Relaxed structures: P63/mmc AuSn(10-11) on F-43m YNiSb(100)

4 cells of AuSn(10-11) on 6 of YNiSb(100), with [1-210] along [01-1]; the film is strained by +3.0% and −0.5% in the plane and −1.4% along its normal. The learned potential PET-MAD placed the film on the substrate, for up to three pairs of terminations. DFT then relaxed up to 6 Å on each side of the interface, with the rest of the substrate held and the rest of the film rigid, and the same atoms of each slab alone.

The interface (32 Au, 42 Ni, 42 Sb, 32 Sn and 42 Y atoms), relaxed in r2SCAN+rVV10:
190
Lattice="0 8.9265 0 -13.3898 -4.4633 0 0 0 46.08" pbc="T T F"
Ni -6.694 0.003 6.618
Ni -11.157 4.466 6.618
Ni -2.23 4.466 6.618
Sb -11.16 -2.239 7.752
Sb -6.698 -2.221 7.754
Y -13.306 0.003 7.8
Y -9.014 0.003 7.8
Y -4.38 0.003 7.8
Y -0.087 0.003 7.8
Sb -11.161 2.242 7.754
Sb -6.697 2.225 7.752
Sb -2.235 2.242 7.754
Y -8.843 4.466 7.8
Y -4.55 4.467 7.8
Sb -2.234 6.688 7.752
Ni -8.926 -2.229 9.37
Ni -8.927 2.235 9.37
Ni -4.463 2.234 9.37
Ni 0 2.234 9.37
Ni -4.463 6.698 9.37
Ni 0 6.698 9.37
Y -11.158 -2.238 10.931
Y -6.697 -2.224 10.932
Sb -13.384 -0.001 10.934
Sb -8.937 0.001 10.934
Sb -4.457 -0.001 10.934
Sb -0.01 0.001 10.934
Y -11.16 2.239 10.932
Y -6.695 2.225 10.931
Y -2.234 2.239 10.932
Sb -8.921 4.463 10.934
Sb -4.474 4.464 10.934
Y -2.232 6.688 10.931
Ni -11.158 0 12.499
Ni -6.695 0 12.499
Ni -2.232 0 12.499
Ni -11.158 4.463 12.499
Ni -6.695 4.463 12.499
Ni -2.232 4.463 12.499
Sb -11.158 -2.232 14.077
Sb -6.695 -2.232 14.077
Y -8.927 0 14.077
Y -4.463 0 14.077
Y 0 0 14.077
Sb -11.158 2.232 14.077
Sb -6.695 2.232 14.077
Sb -2.232 2.232 14.077
Y -8.927 4.463 14.077
Y -4.463 4.463 14.077
Y 0 4.463 14.077
Sb -2.232 6.695 14.077
Ni -8.927 -2.232 15.655
Ni -8.927 2.232 15.655
Ni -4.463 2.232 15.655
Ni 0 2.232 15.655
Ni -4.463 6.695 15.655
Ni 0 6.695 15.655
Y -11.158 -2.232 17.233
Y -6.695 -2.232 17.233
Sb -8.927 0 17.233
Sb -4.463 0 17.233
Sb 0 0 17.233
Y -11.158 2.232 17.233
Y -6.695 2.232 17.233
Y -2.232 2.232 17.233
Sb -8.927 4.463 17.233
Sb -4.463 4.463 17.233
Sb 0 4.463 17.233
Y -2.232 6.695 17.233
Ni -11.158 0 18.811
Ni -6.695 0 18.811
Ni -2.232 0 18.811
Ni -11.158 4.463 18.811
Ni -6.695 4.463 18.811
Ni -2.232 4.463 18.811
Sb -11.158 -2.232 20.389
Sb -6.695 -2.232 20.389
Y -8.927 0 20.389
Y -4.463 0 20.389
Y 0 0 20.389
Sb -11.158 2.232 20.389
Sb -6.695 2.232 20.389
Sb -2.232 2.232 20.389
Y -8.927 4.463 20.389
Y -4.463 4.463 20.389
Y 0 4.463 20.389
Sb -2.232 6.695 20.389
Ni -8.927 -2.232 21.967
Ni -8.927 2.232 21.967
Ni -4.463 2.232 21.967
Ni 0 2.232 21.967
Ni -4.463 6.695 21.967
Ni 0 6.695 21.967
Y -11.162 -2.238 23.5
Y -11.15 2.229 23.46
Y -6.708 2.224 23.53
Y -2.229 2.223 23.511
Y -6.676 6.684 23.544
Y -2.247 6.686 23.524
Sb -8.925 -0.026 23.575
Sb -4.469 0.009 23.578
Sb -4.468 4.437 23.59
Sb -8.927 4.478 23.58
Sb -0.008 4.469 23.57
Sb -0.008 8.908 23.588
Ni -11.177 -0.029 25.101
Ni -6.695 -0.014 25.107
Ni -2.226 -0.009 25.146
Ni -6.692 4.449 25.121
Ni -11.188 4.499 25.127
Ni -2.234 4.455 25.144
Sb -11.131 2.243 26.45
Sb -11.322 -2.232 26.586
Sb -6.732 2.204 26.627
Sb -2.059 2.213 26.593
Sb -2.422 6.688 26.629
Sb -6.663 6.677 26.672
Y -8.955 -0.056 26.826
Y -4.428 0.145 26.839
Y -8.938 4.494 26.834
Y -0.005 4.67 26.818
Y -4.44 4.283 26.88
Y -0.031 8.719 26.882
Ni -13.369 -2.257 28.345
Ni -4.544 6.675 28.333
Au -6.708 -0.212 28.851
Ni -7.966 2.138 28.893
Au -6.772 4.515 28.971
Au -10.654 1.729 29.055
Au -10.689 -2.516 29.232
Au -13.328 2.273 29.313
Au -1.414 4.274 29.392
Sn -2.296 1.781 29.646
Au -4.226 -0.06 30.024
Sn -9.32 4.172 30.007
Au -4.184 4.354 30.026
Sn -12.83 -4.146 30.123
Sn -9.073 -0.238 30.104
Sn -2.532 6.694 30.085
Sn -12.234 -0.343 30.177
Sn -5.866 2.162 30.413
Sn -6.018 6.602 30.535
Au -8.744 -2.517 31.599
Au -8.8 2.055 31.618
Au -2.084 -0.074 31.948
Au -2.2 4.461 32.12
Au -12.92 -0.107 32.856
Au -12.863 4.444 32.85
Sn -11.144 -2.31 32.996
Sn -4.628 -0.1 32.977
Sn -11.217 2.137 32.99
Sn -4.735 4.346 33.001
Au -6.418 2.082 33.202
Au -6.427 6.62 33.275
Sn -8.235 -0.126 33.354
Sn -8.213 4.294 33.365
Sn -1.364 2.17 33.481
Sn -1.267 6.658 33.524
Au -10.756 -0.1 34.71
Au -4.061 2.132 34.71
Au -10.756 4.363 34.71
Au -4.061 6.595 34.71
Sn -13.252 -0.096 36.111
Sn -6.557 2.136 36.111
Sn -13.252 4.367 36.111
Sn -6.557 6.599 36.111
Au -8.383 -0.101 36.253
Au -1.688 2.13 36.253
Au -8.383 4.362 36.253
Au -1.688 6.594 36.253
Sn -10.199 -2.333 36.406
Sn -3.504 -0.101 36.406
Sn -10.199 2.131 36.406
Sn -3.504 4.362 36.406
Au -12.691 -2.321 37.839
Au -5.997 -0.089 37.839
Au -12.691 2.142 37.839
Au -5.997 4.374 37.839
Sn -8.512 -0.069 39.148
Sn -1.817 2.163 39.148
Sn -8.512 4.394 39.148
Sn -1.817 6.626 39.148
Au -10.077 -2.303 39.193
Au -3.382 -0.071 39.193
Au -10.077 2.161 39.193
Au -3.382 4.392 39.193
Sn -11.927 -0.081 39.473
Sn -5.232 2.151 39.473
Sn -11.927 4.383 39.473
Sn -5.232 6.614 39.473

The strained slab of P63/mmc AuSn(10-11) alone (32 Au and 32 Sn atoms), relaxed in r2SCAN+rVV10:
64
Lattice="0 8.9265 0 -13.3898 -4.4633 0 0 0 24" pbc="T T F"
Au -7.015 -0.069 6.945
Au -0.32 2.162 6.945
Au -7.015 4.394 6.945
Au -0.32 6.626 6.945
Sn -9.537 -0.115 7.551
Sn -2.842 2.117 7.551
Sn -9.537 4.349 7.551
Sn -2.842 6.58 7.551
Au -11.116 -2.327 7.905
Au -4.421 -0.096 7.905
Au -11.116 2.136 7.905
Au -4.421 4.368 7.905
Sn -12.8 -0.075 8.141
Sn -6.105 2.156 8.141
Sn -12.8 4.388 8.141
Sn -6.105 6.62 8.141
Au -8.77 -2.346 9.38
Au -2.075 -0.115 9.38
Au -8.77 2.117 9.38
Au -2.075 4.349 9.38
Sn -11.285 -2.382 10.787
Sn -4.59 -0.151 10.787
Sn -11.285 2.081 10.787
Sn -4.59 4.312 10.787
Au -13.11 -0.134 10.937
Au -6.415 2.098 10.937
Au -13.11 4.33 10.937
Au -6.415 6.561 10.937
Sn -8.247 -0.12 11.027
Sn -1.552 2.112 11.027
Sn -8.247 4.344 11.027
Sn -1.552 6.575 11.027
Au -10.745 -0.141 12.44
Au -4.051 2.091 12.44
Au -10.745 4.323 12.44
Au -4.051 6.554 12.44
Sn -13.241 -0.137 13.841
Sn -6.546 2.095 13.841
Sn -13.241 4.327 13.841
Sn -6.546 6.558 13.841
Au -8.372 -0.142 13.983
Au -1.677 2.09 13.983
Au -8.372 4.321 13.983
Au -1.677 6.553 13.983
Sn -10.188 -2.373 14.137
Sn -3.493 -0.142 14.137
Sn -10.188 2.09 14.137
Sn -3.493 4.322 14.137
Au -12.681 -2.362 15.569
Au -5.986 -0.13 15.569
Au -12.681 2.102 15.569
Au -5.986 4.333 15.569
Au -10.066 -2.343 16.923
Sn -8.501 -0.11 16.878
Au -3.371 -0.112 16.923
Au -10.066 2.12 16.923
Sn -1.806 2.122 16.878
Sn -8.501 4.353 16.878
Au -3.371 4.352 16.923
Sn -1.806 6.585 16.878
Sn -11.916 -0.122 17.203
Sn -5.221 2.11 17.203
Sn -11.916 4.342 17.203
Sn -5.221 6.573 17.203

The interface (32 Au, 42 Ni, 42 Sb, 32 Sn and 42 Y atoms), relaxed in r2SCAN+rVV10:
190
Lattice="0 8.9265 0 -13.3898 -4.4633 0 0 0 48" pbc="T T F"
Ni -6.694 0.003 7.348
Ni -11.157 4.466 7.348
Ni -2.23 4.466 7.348
Sb -11.16 -2.239 8.482
Sb -6.698 -2.221 8.485
Y -13.306 0.003 8.53
Y -9.014 0.003 8.53
Y -4.38 0.003 8.53
Y -0.087 0.003 8.53
Sb -11.161 2.242 8.485
Sb -6.697 2.225 8.482
Sb -2.235 2.242 8.485
Y -8.843 4.466 8.53
Y -4.55 4.467 8.53
Sb -2.234 6.688 8.482
Ni -8.926 -2.229 10.1
Ni -8.927 2.235 10.1
Ni -4.463 2.234 10.1
Ni 0 2.234 10.1
Ni -4.463 6.698 10.1
Ni 0 6.698 10.1
Y -11.158 -2.238 11.662
Y -6.697 -2.224 11.662
Sb -13.384 -0.001 11.665
Sb -8.937 0.001 11.665
Sb -4.457 -0.001 11.665
Sb -0.01 0.001 11.665
Y -11.16 2.239 11.662
Y -6.695 2.225 11.662
Y -2.234 2.239 11.662
Sb -8.921 4.463 11.665
Sb -4.474 4.464 11.665
Y -2.232 6.688 11.662
Ni -11.158 0 13.23
Ni -6.695 0 13.23
Ni -2.232 0 13.23
Ni -11.158 4.463 13.23
Ni -6.695 4.463 13.23
Ni -2.232 4.463 13.23
Sb -11.158 -2.232 14.808
Sb -6.695 -2.232 14.808
Y -8.927 0 14.808
Y -4.463 0 14.808
Y 0 0 14.808
Sb -11.158 2.232 14.808
Sb -6.695 2.232 14.808
Sb -2.232 2.232 14.808
Y -8.927 4.463 14.808
Y -4.463 4.463 14.808
Y 0 4.463 14.808
Sb -2.232 6.695 14.808
Ni -8.927 -2.232 16.386
Ni -8.927 2.232 16.386
Ni -4.463 2.232 16.386
Ni 0 2.232 16.386
Ni -4.463 6.695 16.386
Ni 0 6.695 16.386
Y -11.158 -2.232 17.964
Y -6.695 -2.232 17.964
Sb -8.927 0 17.964
Sb -4.463 0 17.964
Sb 0 0 17.964
Y -11.158 2.232 17.964
Y -6.695 2.232 17.964
Y -2.232 2.232 17.964
Sb -8.927 4.463 17.964
Sb -4.463 4.463 17.964
Sb 0 4.463 17.964
Y -2.232 6.695 17.964
Ni -11.158 0 19.542
Ni -6.695 0 19.542
Ni -2.232 0 19.542
Ni -11.158 4.463 19.542
Ni -6.695 4.463 19.542
Ni -2.232 4.463 19.542
Sb -11.158 -2.232 21.12
Sb -6.695 -2.232 21.12
Y -8.927 0 21.12
Y -4.463 0 21.12
Y 0 0 21.12
Sb -11.158 2.232 21.12
Sb -6.695 2.232 21.12
Sb -2.232 2.232 21.12
Y -8.927 4.463 21.12
Y -4.463 4.463 21.12
Y 0 4.463 21.12
Sb -2.232 6.695 21.12
Ni -8.927 -2.232 22.698
Ni -8.927 2.232 22.698
Ni -4.463 2.232 22.698
Ni 0 2.232 22.698
Ni -4.463 6.695 22.698
Ni 0 6.695 22.698
Y -6.698 2.233 24.237
Y -2.223 2.233 24.244
Y -6.68 6.697 24.235
Y -2.238 6.696 24.25
Y -11.166 -2.231 24.266
Sb -13.388 0.016 24.318
Sb -8.927 -0.012 24.284
Sb -4.456 0.018 24.304
Y -11.154 2.233 24.265
Sb -4.456 4.447 24.303
Sb -8.926 4.477 24.283
Sb 0.001 8.913 24.317
Ni -6.688 0.006 25.835
Ni -6.686 4.462 25.833
Ni -11.161 0.005 25.878
Ni -2.216 0.003 25.875
Ni -11.161 4.461 25.88
Ni -2.215 4.465 25.877
Sb -6.843 2.233 27.326
Sb -2.061 2.234 27.325
Sb -6.577 6.699 27.321
Sb -2.367 6.698 27.346
Sb -11.304 -2.229 27.397
Sb -10.965 2.232 27.387
Y -8.904 -0.199 27.457
Y -4.486 0.197 27.543
Y -4.488 4.275 27.539
Y -8.902 4.665 27.453
Y -13.369 0.217 27.566
Y -13.371 4.247 27.564
Ni -4.504 6.699 28.847
Ni -8.805 2.232 29.06
Ni -0.162 2.224 29.058
Au -11.823 2.215 30.136
Au -11.204 -2.249 30.328
Sn -2.703 2.218 30.263
Sn -6.338 2.236 30.391
Sn -2.572 6.688 30.436
Au -4.64 0.02 30.48
Sn -9.652 0.168 30.469
Sn -9.645 4.309 30.46
Au -4.624 4.436 30.478
Sn -6.304 6.676 30.583
Sn -13.092 -4.316 30.675
Sn -13.087 -0.184 30.68
Au -8.779 -2.219 31.785
Au -8.908 2.244 32.03
Au -2.219 0.01 32.081
Au -2.212 4.427 32.066
Sn -11.277 -2.231 33.247
Sn -11.461 2.228 33.173
Sn -4.713 0.008 33.355
Au -6.505 2.242 33.447
Au -13.163 4.528 33.446
Sn -4.712 4.47 33.352
Au -13.162 -0.089 33.452
Au -6.532 6.716 33.488
Sn -8.333 0.006 33.662
Sn -8.337 4.488 33.654
Sn -1.623 2.221 33.796
Sn -1.565 6.674 33.809
Au -10.886 0.009 35.024
Au -4.191 2.24 35.024
Au -10.886 4.472 35.024
Au -4.191 6.704 35.024
Sn -6.718 -2.224 36.36
Sn -0.023 0.007 36.36
Sn -6.718 2.239 36.36
Sn -0.023 4.471 36.36
Au -8.546 0.009 36.571
Au -1.851 2.24 36.571
Au -8.546 4.472 36.571
Au -1.851 6.704 36.571
Sn -10.33 -2.223 36.717
Sn -3.635 0.009 36.717
Sn -10.33 2.241 36.717
Sn -3.635 4.472 36.717
Au -12.844 -2.223 38.038
Au -6.149 0.009 38.038
Au -12.844 2.241 38.038
Au -6.149 4.472 38.038
Sn -8.786 0.009 39.36
Sn -2.091 2.24 39.36
Sn -8.786 4.472 39.36
Sn -2.091 6.704 39.36
Au -10.546 -2.223 39.626
Au -3.851 0.009 39.626
Au -10.546 2.241 39.626
Au -3.851 4.472 39.626
Sn -12.181 0.009 39.876
Sn -5.486 2.24 39.876
Sn -12.181 4.472 39.876
Sn -5.486 6.704 39.876
Au -7.981 -2.224 40.672
Au -1.286 0.008 40.672
Au -7.981 2.239 40.672
Au -1.286 4.471 40.672

The strained slab of P63/mmc AuSn(10-11) alone (32 Au and 32 Sn atoms), relaxed in r2SCAN+rVV10:
64
Lattice="0 8.9265 0 -13.3898 -4.4633 0 0 0 24" pbc="T T F"
Sn -9.698 -0.073 6.801
Sn -3.004 2.158 6.801
Sn -9.698 4.39 6.801
Sn -3.004 6.621 6.801
Au -11.57 -2.378 7.134
Sn -13.121 -0.149 7.135
Au -4.876 -0.148 7.133
Au -11.571 2.085 7.134
Sn -6.426 2.081 7.135
Sn -13.121 4.314 7.135
Au -4.876 4.315 7.133
Sn -6.426 6.544 7.135
Au -8.919 -2.28 8.377
Au -2.224 -0.049 8.376
Au -8.919 2.183 8.377
Au -2.224 4.414 8.376
Sn -11.362 -2.245 9.888
Sn -4.667 -0.013 9.888
Sn -11.362 2.218 9.888
Sn -4.667 4.45 9.888
Au -13.218 -0.054 10.004
Au -6.523 2.177 10.004
Au -13.218 4.409 10.004
Au -6.523 6.641 10.004
Sn -8.356 -0.052 10.114
Sn -1.662 2.179 10.113
Sn -8.356 4.411 10.114
Sn -1.662 6.643 10.113
Au -10.869 0.01 11.554
Au -4.174 2.241 11.554
Au -10.869 4.473 11.554
Au -4.174 6.705 11.554
Sn -6.701 -2.223 12.889
Sn -0.006 0.008 12.889
Sn -6.701 2.24 12.889
Sn -0.006 4.472 12.889
Au -8.529 0.01 13.1
Au -1.835 2.241 13.1
Au -8.529 4.473 13.1
Au -1.835 6.705 13.1
Sn -10.313 -2.222 13.246
Sn -3.618 0.01 13.246
Sn -10.313 2.241 13.246
Sn -3.618 4.473 13.246
Au -12.827 -2.222 14.568
Au -6.132 0.01 14.568
Au -12.827 2.242 14.568
Au -6.132 4.473 14.568
Sn -8.769 0.009 15.889
Sn -2.074 2.241 15.889
Sn -8.769 4.473 15.889
Sn -2.074 6.704 15.889
Au -10.529 -2.222 16.155
Au -3.834 0.01 16.155
Au -10.529 2.242 16.155
Au -3.834 4.473 16.155
Sn -12.164 0.01 16.405
Sn -5.469 2.241 16.405
Sn -12.164 4.473 16.405
Sn -5.469 6.704 16.405
Au -7.964 -2.223 17.201
Au -1.269 0.009 17.201
Au -7.964 2.24 17.201
Au -1.269 4.472 17.201
